Relaxed structures from a DFT study of the aqueous equilibrium [Fe(CN)5(H2O)]²⁻ + CN⁻ ⇌ [Fe(CN)6]³⁻ + H2O; ligand, in any protonation state: cyanide

They can include metastable forms and fragments. Learned potentials proposed many of the starting structures.

A dissolved species (6 C, 1 Fe and 6 N atoms, charge -3, sextet), relaxed in B3LYP-D4 in a continuum of water:
13
pbc="F F F"
Fe 0 0 -0.001
C -1.304 -0.208 -1.747
N -2 -0.314 -2.681
C -1.21 -1.471 1.081
N -1.855 -2.259 1.658
C 1.304 0.207 1.747
N 2 0.314 2.681
C -1.277 1.609 0.76
N -1.959 2.467 1.168
C 1.277 -1.609 -0.76
N 1.959 -2.468 -1.167
C 1.21 1.472 -1.081
N 1.855 2.259 -1.657

A dissolved species (6 C, 1 Fe and 6 N atoms, charge -3, doublet), relaxed in B3LYP-D4 in a continuum of water:
13
pbc="F F F"
Fe 0 0 0
C -1.274 1.344 0.644
N -2.03 2.15 1.029
C -1.228 -0.372 -1.483
N -1.958 -0.602 -2.368
C 1.275 -1.344 -0.643
N 2.03 -2.15 -1.029
C 1.228 0.372 1.483
N 1.958 0.602 2.368
C 0.895 1.313 -1.149
N 1.429 2.102 -1.829
C -0.895 -1.313 1.149
N -1.429 -2.102 1.828

A dissolved species (6 C, 1 Fe and 6 N atoms, charge -3, doublet), relaxed in B3LYP-D4 in a continuum of water:
13
pbc="F F F"
Fe 0 0 0
C -0.383 1.802 0.665
N -0.612 2.877 1.067
C 0.383 -1.801 -0.665
N 0.612 -2.876 -1.067
C 0.298 0.808 -1.758
N 0.477 1.285 -2.812
C -0.298 -0.807 1.759
N -0.477 -1.286 2.812
C 1.902 0.245 0.435
N 3.033 0.392 0.693
C -1.902 -0.245 -0.435
N -3.033 -0.392 -0.693

A dissolved species (6 C, 1 Fe and 6 N atoms, charge -3, doublet), relaxed in B3LYP-D4 in a continuum of water:
13
pbc="F F F"
Fe 0 0 0
C 0.626 1.855 0.125
N 0.999 2.961 0.199
C -0.625 -1.855 -0.125
N -0.999 -2.961 -0.199
C 1.805 -0.576 -0.477
N 2.887 -0.92 -0.763
C 0.417 -0.269 1.898
N 0.664 -0.43 3.03
C -0.416 0.269 -1.898
N -0.664 0.431 -3.03
C -1.805 0.576 0.476
N -2.887 0.92 0.763

A dissolved species (6 C, 1 Fe and 6 N atoms, charge -3, doublet), relaxed in B3LYP-D4 in a continuum of water:
13
pbc="F F F"
Fe 0.005 0.001 0.024
C 0.407 -2.31 2.104
N 0.26 -1.437 1.337
C 2.54 1.505 1.091
N 1.596 0.933 0.7
C 1.138 -0.929 -1.25
N 1.816 -1.497 -2.014
C -1.585 -0.877 -0.664
N -2.538 -1.414 -1.077
C -1.81 1.59 2.027
N -1.131 0.986 1.287
C -0.269 1.321 -1.368
N -0.43 2.128 -2.199

A dissolved species (6 C, 1 Fe and 6 N atoms, charge -3, doublet), relaxed in B3LYP-D4 in a continuum of water:
13
pbc="F F F"
Fe -0.007 0.004 0.006
C 1.065 -0.896 -1.339
N 1.702 -1.441 -2.153
C -1.671 1.488 2.216
N -1.059 0.932 1.385
C -1.648 -0.156 -1.083
N -2.617 -0.252 -1.732
C 0.614 2.703 -1.389
N 0.376 1.682 -0.866
C -0.625 -2.731 1.331
N -0.392 -1.694 0.836
C 1.644 0.139 1.075
N 2.621 0.222 1.712

A dissolved species with 12 outer waters (6 C, 1 Fe, 24 H, 6 N and 12 O atoms, charge -3, doublet), relaxed in B3LYP-D4 in a continuum of water:
49
pbc="F F F"
Fe -0.84 0.575 0.068
C -1.389 2.285 0.843
N -1.723 3.303 1.307
C -0.287 -1.123 -0.725
N 0.052 -2.119 -1.234
C -0.394 1.518 -1.579
N -0.121 2.053 -2.581
C -1.267 -0.389 1.709
N -1.503 -0.965 2.698
C 0.941 0.866 0.813
N 2.004 1.018 1.275
C -2.629 0.278 -0.665
N -3.698 0.103 -1.1
O 0.524 -1.605 4.678
H 0.414 -0.978 5.409
H -0.201 -1.386 4.054
O 0.009 0.498 -5.043
H -0.05 1.066 -4.246
H -0.735 0.778 -5.598
O -2.501 5.75 2.459
H -2.226 4.882 2.08
H -2.481 5.616 3.418
O -0.34 -2.125 -4.2
H -0.264 -2.098 -3.226
H -0.222 -1.19 -4.491
O 4.416 2.211 2.368
H 4.599 1.635 3.142
H 3.608 1.823 1.972
O 1.639 -4.426 -2.006
H 1.709 -4.302 -2.978
H 1.092 -3.666 -1.713
O 4.769 0.382 4.506
H 4.042 -0.183 4.137
H 4.41 0.745 5.33
O -3.019 -2.397 4.672
H -2.493 -1.91 4
H -2.36 -2.707 5.311
O -6.261 -0.251 -2.206
H -5.359 -0.155 -1.819
H -6.349 -1.198 -2.393
O 2.834 -1.065 3.24
H 2.018 -1.249 3.763
H 2.555 -0.417 2.564
O 1.648 -3.893 -4.792
H 2.447 -3.405 -5.044
H 0.954 -3.197 -4.659
O 0.7 4.066 -4.446
H 0.907 3.581 -5.259
H 0.421 3.368 -3.813

A dissolved species with 12 outer waters (6 C, 1 Fe, 24 H, 6 N and 12 O atoms, charge -3, doublet), relaxed in B3LYP-D4 in a continuum of water:
49
pbc="F F F"
Fe -0.238 0.224 -0.378
C -0.441 1.741 0.831
N -0.537 2.655 1.553
C -0.008 -1.303 -1.572
N 0.135 -2.234 -2.262
C -0.362 1.373 -1.954
N -0.494 2.051 -2.897
C -0.143 -0.939 1.191
N -0.084 -1.643 2.12
C 1.684 0.572 -0.322
N 2.829 0.794 -0.271
C -2.166 -0.086 -0.449
N -3.321 -0.236 -0.538
O -6.106 -0.449 -1.015
H -6.252 0.053 -1.831
H -5.139 -0.374 -0.849
O 0 -3.345 4.319
H -0.911 -3.633 4.478
H -0.054 -2.752 3.528
O 5.149 2.041 0.638
H 4.36 1.584 0.254
H 5.403 2.7 -0.026
O -3.576 1.433 -3.217
H -3.631 0.888 -2.413
H -2.637 1.688 -3.247
O 1.625 4.483 2.238
H 0.898 3.87 1.997
H 1.722 5.06 1.465
O 0.331 -4.631 -0.271
H 0.536 -5.307 -0.956
H 0.246 -3.807 -0.781
O -1.096 3.602 -5.192
H -0.889 3.065 -4.393
H -2.05 3.495 -5.316
O 0.991 -1.902 6.459
H 0.619 -2.394 5.688
H 0.775 -0.974 6.284
O -1.846 4.511 3.305
H -1.18 5.185 3.505
H -1.383 3.883 2.708
O 0.461 -4.317 -4.107
H 0.368 -3.554 -3.485
H 1.213 -4.091 -4.674
O 0.878 -6.408 -2.382
H 1.817 -6.648 -2.394
H 0.787 -5.697 -3.066
O 4.064 3.261 2.931
H 3.212 3.658 2.649
H 4.44 2.857 2.118
